Relaxed structures: amorphous Ta60Zn40 oxide

A learned potential made each cell by melting and quenching, and DFT then relaxed it at 0 K.

A cell of the glass, with its volume free (O64Ta20Zn14), relaxed in r2SCAN+rVV10:
98
Lattice="10.7896 0 0 0 10.7896 0 0 0 10.7896" pbc="T T T"
O 6.132 0.66 0.065
O 3.262 0.961 0.066
Ta 1.295 1.538 0.083
O 10.173 1.784 0.232
Ta 8.26 1.486 0.347
O 4.467 4.073 0.271
Zn 6.868 9.527 0.304
O 7.32 3.083 0.392
O 9.228 5.089 0.372
O 4.955 9.021 0.503
Ta 4.558 0.211 1.139
Ta 8.386 6.614 1.123
O 1.554 7.657 1.271
Zn 3.482 7.991 1.439
O 2.671 5.094 1.589
O 7.65 8.423 1.752
O 8.122 0.802 2.035
O 1.345 1.364 2.003
O 2.984 10.017 1.973
O 4.612 1.879 2.151
Ta 4.079 3.685 2.19
Ta 0.942 6.038 2.208
O 9.955 6.79 2.243
O 7.233 5.799 2.331
O 0.294 4.169 2.371
Zn 8.783 9.833 2.499
O 5.621 10.24 2.867
Zn 6.043 8.233 2.977
O 10.618 9.926 3.109
O 4.239 7.469 3.192
O 5.247 4.513 3.329
Ta 1.623 10.388 3.258
Ta 0.699 2.714 3.505
O 2.721 3.306 3.471
O 1.722 6.266 3.839
O 9.938 1.786 3.858
Ta 6.789 5.36 4.176
O 8.393 4.471 4.298
O 2.212 9.032 4.34
O 7.965 9.856 4.344
O 6.608 1.936 4.42
Ta 6.254 0.174 4.54
O 1.682 1.058 4.49
O 6.82 7.196 4.587
Zn 8.377 2.53 4.757
Ta 3.242 7.484 4.91
Zn 9.745 10.657 4.952
O 0.693 3.752 5.129
Zn 2.454 4.488 5.096
O 4.477 0.315 5.281
O 9.93 6.722 5.303
Zn 9.935 4.836 5.564
O 3.785 5.725 5.681
Zn 7.625 8.47 5.818
Zn 3.008 1.474 5.855
O 4.416 8.417 5.911
O 6.192 4.753 5.968
O 8.712 1.027 6.132
O 0.106 9.543 6.184
O 1.794 7.35 6.305
O 6.436 9.996 6.346
O 3.618 3.176 6.391
O 8.955 3.46 6.619
Ta 10.777 7.568 6.689
Ta 4.636 10.091 7.131
O 2.657 10.543 7.07
Ta 4.547 4.606 7.187
O 0.516 1.437 7.261
O 8.806 8.216 7.302
Zn 7.433 4.334 7.372
Ta 9.397 1.827 7.69
Ta 0.895 10.459 7.781
O 10.628 6.047 7.895
O 4.962 0.827 8.063
O 5.319 6.321 8.122
O 9.669 10.667 8.282
O 5.777 3.701 8.445
O 3.135 4.877 8.481
O 0.318 8.621 8.627
O 4.415 8.888 8.588
O 10.299 3.299 8.843
O 8.172 5.191 8.856
O 7.992 1.752 8.978
Ta 8.909 9.027 9.07
Zn 6.012 1.861 9.169
O 7.009 8.671 9.215
Ta 9.968 5.015 9.365
Ta 5.339 7.503 9.528
O 1.189 0.087 9.668
Zn 6.582 4.568 10.244
Ta 2.825 4.977 10.333
O 9.421 7.64 10.341
Zn 0.733 7.741 10.317
O 1.9 3.216 10.4
O 0.96 5.706 10.383
O 3.751 6.736 10.421
O 8.596 10.309 10.522
O 6.656 6.51 10.673

A cell of the glass, with its volume free (O63Ta20Zn13), relaxed in r2SCAN+rVV10:
96
Lattice="10.7115 0 0 0 10.7115 0 0 0 10.7115" pbc="T T T"
O 0.866 2.365 0.273
Ta 3.988 7.951 0.324
O 0.209 10.348 0.291
O 2.099 8.341 0.54
Ta 2.68 2.143 0.747
Zn 8.609 7.145 0.764
O 2.1 5.457 0.949
O 4.631 9.454 1.149
O 9.261 1.334 1.238
O 4.933 1.556 1.173
O 10.445 6.534 1.231
Ta 6.132 2.972 1.382
O 8.64 8.939 1.484
O 9.544 4.075 1.599
O 4.174 6.736 1.775
Ta 9.931 10.239 2.006
O 5.211 4.437 2.113
O 7.317 6.984 2.216
O 2.827 3.326 2.266
O 2.697 0.826 2.46
Ta 3.126 5.162 2.485
O 7.45 2.5 2.641
O 0.76 9.404 2.649
Zn 4.571 10.616 2.844
Ta 9.483 2.596 2.896
Ta 10.451 5.531 2.928
O 6.456 10.193 2.886
O 0.02 1.092 3.137
Zn 5.848 6.102 3.128
Ta 7.45 8.606 3.278
O 1.561 5.638 3.451
O 0.172 3.629 3.674
O 8.818 10.071 3.683
Ta 1.709 10.606 3.813
O 10.312 7.169 3.872
Zn 7.358 0.849 3.977
O 8.813 5.064 3.988
O 5.744 8.019 4.076
O 3.285 9.618 4.131
O 3.937 5.929 4.243
O 5.517 1.359 4.52
Zn 3.808 7.859 4.69
O 8.754 2.212 4.797
O 3.183 3.43 4.938
O 6.229 5.036 4.87
O 8.061 7.671 4.963
O 0.69 9.412 5.134
Zn 1.369 2.992 5.158
O 1.362 0.979 5.476
Ta 7.952 5.703 5.592
Ta 4.414 4.542 5.682
Ta 10.592 7.606 5.747
Zn 6.239 8.316 6.046
O 1.543 7.058 6.203
Ta 5.57 1.295 6.357
O 6.668 10.26 6.369
O 0.056 3.189 6.536
O 9.613 6.153 6.477
O 4.32 8.075 6.605
Ta 9.087 2.584 6.708
O 5.344 3.192 6.731
Ta 0.395 10.48 6.779
O 7.986 4.166 6.862
O 3.963 0.734 6.963
O 9.361 0.657 7.013
O 6.768 6.599 6.969
O 9.971 8.943 7.024
O 3.603 5.201 7.192
Zn 2.915 7.023 7.544
Zn 3.869 9.67 7.511
O 7.211 1.739 7.557
O 1.838 9.576 7.681
Ta 7.551 10.369 8.229
Zn 6.661 3.398 8.504
O 7.531 8.517 8.506
O 0.567 0.535 8.751
O 5.782 5.056 8.939
Ta 6.812 6.667 8.901
O 9.406 2.758 8.988
O 5.931 10.709 9.019
Zn 3.839 4.762 9.166
O 0.477 8.092 9.412
O 3.524 9.076 9.359
O 0.201 5.176 9.524
O 2.888 6.488 9.477
O 8.67 0.187 9.636
Ta 1.627 9.641 9.704
O 8.241 6.034 9.952
O 5.575 7.476 10.024
Ta 10.118 1.375 10.081
O 3.568 3.238 10.251
Zn 9.314 4.351 10.265
Zn 4.739 0.1 10.441
Ta 1.061 6.508 10.368
O 2.766 0.47 10.452
O 7.018 3.262 10.518

A cell of the glass, with its volume free (O63Ta20Zn13), relaxed in r2SCAN+rVV10:
96
Lattice="10.7593 0 0 0 10.7593 0 0 0 10.7593" pbc="T T T"
O 1.694 1.44 0.105
Ta 8.814 4.061 0.126
O 2.81 6.71 0.233
O 0.047 8.285 0.248
O 5.327 8.383 0.227
Zn 4.275 10.265 0.279
Ta 0.973 10.562 0.468
Ta 0.907 6.414 0.614
O 7.914 9.777 0.576
Ta 8.78 0.689 0.737
O 9.846 5.663 0.651
O 1.47 4.52 1.005
Ta 4.431 7.036 1.062
Zn 9.113 8.351 1.217
O 10.129 2.96 1.287
O 5.563 5.639 1.602
O 10.351 0.367 1.746
O 4.747 0.364 1.872
O 7.832 4.214 1.931
O 8.025 7.096 2.271
O 1.732 9.859 2.269
O 1.066 7.078 2.357
O 7.914 1.01 2.477
Ta 0.76 3.539 2.552
O 3.987 7.761 2.677
O 1.95 2.233 2.814
Zn 3.306 0.895 2.91
Ta 6.912 5.513 2.999
O 9.875 8.924 3.043
Zn 6.21 10.6 2.962
Zn 8.373 2.732 3.196
Ta 1.047 8.647 3.538
O 9.952 3.68 3.783
O 7.576 9.483 3.824
O 1.204 4.952 3.861
O 6.194 7.105 4.037
Ta 8.483 7.842 4.044
Zn 9.023 0.003 4.202
O 6.033 4.287 4.155
O 8.48 5.697 4.326
O 4.958 9.734 4.339
O 10.372 7.22 4.646
Ta 4.478 7.916 4.602
O 2.837 0.368 4.693
O 10.427 1.221 4.651
O 2.499 7.909 4.687
O 5.055 1.616 4.855
Ta 10.419 5.262 4.914
O 7.8 2.396 5.061
O 0.674 9.594 5.157
Ta 6.034 3 5.566
Ta 1.201 0.829 5.734
O 1.819 2.541 5.924
O 4.38 6.415 5.929
O 8.043 7.796 5.948
Ta 4.28 0.011 6.05
Zn 9.413 2.281 6.121
O 8.854 10.315 6.225
Zn 1.219 7.965 6.414
O 10.014 4.102 6.484
O 0.852 5.971 6.484
O 4.47 8.823 6.473
O 6.138 0.07 6.761
O 4.812 3.913 6.81
O 2.488 10.57 7.003
Zn 3.117 3.042 7.236
O 6.869 5.51 7.222
O 10.679 1.08 7.35
O 4.304 1.442 7.437
O 6.944 2.824 7.408
Ta 4.388 7.107 7.643
Ta 7.783 7.094 7.597
O 0.253 9.063 7.896
Ta 9.469 10.418 7.902
Ta 0.289 4.926 8.036
O 2.679 7.702 7.984
O 9.389 6.242 8.118
O 6.079 7.832 8.337
Ta 6.116 1.125 8.353
O 1.791 3.82 8.444
Zn 2.14 9.519 8.54
Ta 5.964 4.266 8.551
O 7.976 0.592 8.691
O 8.467 8.672 8.742
O 4.621 5.613 8.889
Zn 10.283 7.798 9.168
O 5.399 2.708 9.413
O 10.096 3.812 9.424
O 0.81 6.211 9.376
O 5.494 10.626 9.595
O 7.362 4.78 9.829
Zn 6.775 9.14 9.797
O 10.195 0.046 10.039
Zn 1.223 3.136 10.215
O 2.514 9.688 10.385
O 8.062 2.262 10.713

A cell of the glass, with its volume free (O64Ta20Zn14), relaxed in r2SCAN+rVV10:
98
Lattice="10.8573 0 0 0 10.8573 0 0 0 10.8573" pbc="T T T"
O 8.438 0.197 0.028
O 3.091 0.377 0.023
Zn 1.87 5.734 0.095
Zn 8.178 9.121 0.141
O 3.753 5.635 0.267
O 1.195 3.832 0.482
Zn 2.639 2.218 0.686
O 4.442 3.074 0.706
O 5.918 0.21 1.018
O 9.964 9.163 1.057
Zn 10.133 0.296 1.171
O 7.034 2.508 1.158
Ta 7.983 5.617 1.261
O 1.693 8.741 1.366
O 4.357 8.793 1.41
O 9.792 2.42 1.483
O 0.692 6.31 1.492
O 6.094 4.996 1.831
O 9.214 6.846 2.244
Ta 0.049 7.946 2.194
Zn 1.095 4.411 2.32
Ta 5.471 3.048 2.396
O 1.94 2.295 2.499
O 8.657 4.465 2.539
O 6.877 7.057 2.664
Ta 2.981 8.522 2.74
O 3.41 6.598 2.757
Zn 6.43 0.285 2.903
O 0.127 0.231 2.98
O 8.323 0.642 3.145
Ta 8.694 2.554 3.093
O 4.786 1.496 3.177
Ta 5.185 6.141 3.224
O 2.903 10.401 3.335
O 4.384 4.28 3.453
Ta 1.725 0.929 3.745
O 6.921 2.982 3.701
O 1.384 7.934 3.748
O 9.745 8.573 3.852
Ta 8.326 7.31 4.041
O 4.708 8.255 3.975
O 1.291 4.907 4.107
O 10.003 2.794 4.371
Zn 9.726 10.485 4.358
Zn 2.855 3.907 4.737
O 6.197 0.025 4.911
Zn 10.364 4.593 4.942
O 5.888 5.946 4.939
O 8.974 5.925 5.002
Zn 4.437 1.22 5.118
O 2.635 2.038 5.099
O 7.186 8.393 5.079
Zn 1.762 6.587 5.274
O 0.961 10.778 5.471
Ta 5.434 9.074 5.555
O 3.814 10.186 5.909
O 3.46 5.287 6.018
O 8.916 10.573 6.069
O 7.951 2.361 6.339
Ta 7.364 0.475 6.544
O 0.472 5.523 6.472
O 2.081 8.116 6.528
O 4.796 7.717 6.746
Ta 2.051 10.001 6.749
O 5.24 1.771 6.825
Ta 5.087 5.772 6.788
O 6.284 4.329 7.178
O 6.319 9.82 7.223
O 2.785 0.706 7.923
Ta 7.557 3.133 8.003
O 6.85 6.907 7.967
O 8.787 4.67 8.086
Ta 0.032 5.463 8.229
O 7.496 1.064 8.396
Ta 4.285 1.722 8.418
Zn 5.757 8.461 8.548
O 1.221 9.581 8.453
O 4.488 5.705 8.612
O 9.743 6.949 8.637
Zn 2.383 7.875 8.604
O 0.208 3.699 8.878
O 3.535 3.304 9.113
O 1.508 6.256 9.109
Ta 8.053 6.215 9.154
O 6.03 2.858 9.3
O 3.881 8.841 9.345
O 5.295 0.559 9.529
Zn 1.55 0.035 9.747
O 8.584 2.648 9.765
Ta 4.796 4.55 10.119
O 6.714 5.15 10.237
O 6.347 9.146 10.249
O 0.298 1.278 10.481
Ta 6.993 1.294 10.504
Ta 10.345 3.024 10.564
O 9.287 4.901 10.85
O 8.076 7.209 10.8
Ta 4.617 9.904 10.795

A cell of the glass, with its volume free (O63Ta20Zn13), relaxed in r2SCAN+rVV10:
96
Lattice="10.719 0 0 0 10.719 0 0 0 10.719" pbc="T T T"
Ta 6.225 8.948 0.131
O 8.101 8.886 0.115
O 8.875 1.44 0.347
Zn 4.115 6.345 0.296
Zn 4.683 1.03 0.415
O 10.615 8.627 0.536
Ta 1.502 0.907 0.565
O 7.307 4.061 0.73
O 2.521 4.997 0.771
Zn 1.735 8.464 1.022
O 6.154 0.103 1.11
O 2.846 10.389 1.076
O 1.88 2.664 1.176
O 4.494 2.916 1.151
Ta 8.827 3.028 1.243
O 10.425 4.082 1.206
O 5.16 8.488 1.604
O 0.207 0.442 1.828
O 5.026 5.593 1.933
Zn 9.51 9.596 1.855
Ta 1.49 4.327 2.389
O 6.466 2.225 2.646
Zn 3.805 9.666 2.615
Ta 5.075 3.848 2.756
O 2.625 8.161 2.75
O 0.986 6.09 2.944
Zn 4.298 7.065 2.85
O 7.771 9.595 2.908
Ta 6.554 0.36 3.037
O 8.839 2.627 3.029
O 3.202 4.146 3.216
O 0.123 8.941 3.302
O 6.804 4.539 3.582
O 4.867 0.032 3.724
Zn 0.682 0 3.76
O 0.59 3.444 3.789
Ta 1.151 7.59 4.163
O 5.255 7.725 4.326
Zn 7.09 8.255 4.338
O 1.925 1.283 4.385
Ta 7.472 3.04 4.483
O 5.129 2.984 4.594
O 7.414 0.986 4.747
Zn 3.7 1.674 4.918
O 2.777 6.857 4.978
O 10.095 0.883 5.067
O 10.419 7.051 5.249
Ta 0.536 2.434 5.41
O 9.191 3.343 5.418
O 7.491 6.659 5.477
O 8.393 9.094 5.618
O 1.491 9.153 5.638
O 2.345 3.361 5.889
Ta 4.356 7.136 5.971
Ta 8.628 0.159 6.3
O 7.019 3.31 6.395
Ta 8.932 7.201 6.407
O 4.825 5.474 6.454
O 4.582 1.123 6.632
O 5.39 8.752 6.588
Zn 5.115 3.582 6.713
O 1.335 1.145 6.948
O 0.161 3.485 7.086
O 9.265 5.523 7.231
O 1.336 5.949 7.229
Ta 1.266 9.967 7.287
O 10.05 10.142 7.302
O 7.001 0.01 7.361
Ta 8.717 3.718 7.433
O 8.913 1.706 7.536
Ta 1.934 4.211 7.547
O 3.331 7.657 7.541
Ta 5.169 10.285 7.556
Zn 2.987 1.461 8.014
O 3.116 10.161 7.965
O 3.723 3.287 8.135
O 8.772 7.988 8.203
O 7.158 4.629 8.456
O 0.772 8.546 8.603
Ta 2.043 7.065 8.751
O 2.875 5.331 9.05
Zn 9.752 1.466 9.274
O 1.473 3.394 9.337
O 9.3 3.487 9.311
O 5.395 9.97 9.476
O 0.679 0.544 9.654
O 0.293 6.378 9.728
Ta 9.609 7.704 9.879
O 3.275 1.618 10.018
Zn 0.014 4.535 10.03
O 4.983 4.671 10.12
Ta 6.811 5.315 10.094
O 5.984 7.147 10.155
Ta 3.277 3.649 10.278
O 2.861 7.648 10.412
O 8.497 6.285 10.451

A cell of the glass, with its volume free (O63Ta20Zn13), relaxed in r2SCAN+rVV10:
96
Lattice="10.9568 0 0 0 10.9568 0 0 0 10.9568" pbc="T T T"
Ta 1.166 10.748 0.104
O 1.532 1.721 0.246
Ta 9.028 8.75 0.312
O 8.571 10.599 0.365
Zn 5.84 3.905 0.509
O 0.006 9.163 0.531
O 4.561 7.025 0.615
O 5.169 10.161 0.577
O 7.598 4.739 0.941
O 10.601 4.971 1.012
O 9.091 2.601 1.103
Zn 5.62 8.411 1.254
O 7.519 8.158 1.393
O 2.156 9.83 1.627
Zn 9.251 0.789 1.797
O 2.657 5.407 1.769
O 0.177 0.354 1.856
Ta 9.072 4.583 2.005
Zn 3.861 10.684 2.144
O 5.069 3.572 2.196
O 9.587 8.811 2.469
Zn 1.138 1.944 2.582
Ta 0.618 9.081 2.604
O 3.053 1.576 2.719
O 4.381 8.9 2.877
O 8.878 6.205 3.027
O 1.232 7.34 2.985
O 5.347 0.652 3.071
O 0.982 3.918 3.215
Ta 2.051 5.609 3.475
Ta 8.137 7.878 3.519
Ta 4.514 2.501 3.562
O 9.17 3.604 3.649
O 8.681 0.531 3.669
O 6.407 7.021 3.807
O 6.762 9.457 4.04
Ta 6.891 0.478 4.202
O 6.492 2.392 4.23
O 3.434 4.291 4.293
O 3.628 6.729 4.266
O 0.545 9.812 4.259
Ta 5.014 8.169 4.414
O 0.255 1.8 4.477
O 0.5 5.603 4.904
Zn 10.23 0.147 4.991
Ta 10.846 3.708 4.953
Zn 7.665 3.784 4.992
O 8.818 8.069 5.226
O 3.891 1.94 5.381
O 6.082 4.727 5.387
Zn 2.009 1.699 5.564
Ta 4.404 5.298 5.723
O 4.548 9.503 5.804
O 6.703 0.549 6.085
O 9.292 3.881 6.128
O 1.168 3.413 6.294
O 5.004 7.092 6.373
Zn 0.715 6.691 6.52
O 2.611 6.292 6.631
O 1.371 0.339 6.667
O 9.723 10.349 6.776
O 7.008 9.005 7.079
O 4.059 4.256 7.244
O 10.743 8.152 7.232
Ta 5.663 10.339 7.182
Zn 4.123 2.353 7.272
Ta 8.761 8.302 7.276
O 8.473 6.551 7.573
O 2.119 8.845 7.625
Ta 0.525 10.016 7.591
Zn 2.035 4.496 7.678
Zn 9.451 4.925 7.694
Ta 3.623 7.751 7.665
O 4.327 0.61 7.923
O 0.399 5.572 8.263
O 2.497 2.626 8.533
O 4.675 9.11 8.584
O 6.433 10.883 9.006
O 3.545 6.593 9.08
O 9.111 1.648 9.154
O 8.768 8.995 9.222
Zn 8.337 10.914 9.294
O 0.255 10.658 9.353
O 9.467 4.45 9.566
Ta 4.653 10.885 9.904
O 6.717 2.982 10
O 2.777 10.414 10.128
Ta 0.072 5.776 10.227
Ta 2.772 2.88 10.296
Ta 8.519 2.969 10.252
O 1.639 4.453 10.353
O 4.29 1.667 10.551
O 4.122 4.325 10.587
O 9.67 7.04 10.571
O 1.477 6.959 10.724
Ta 3.204 6.028 10.94
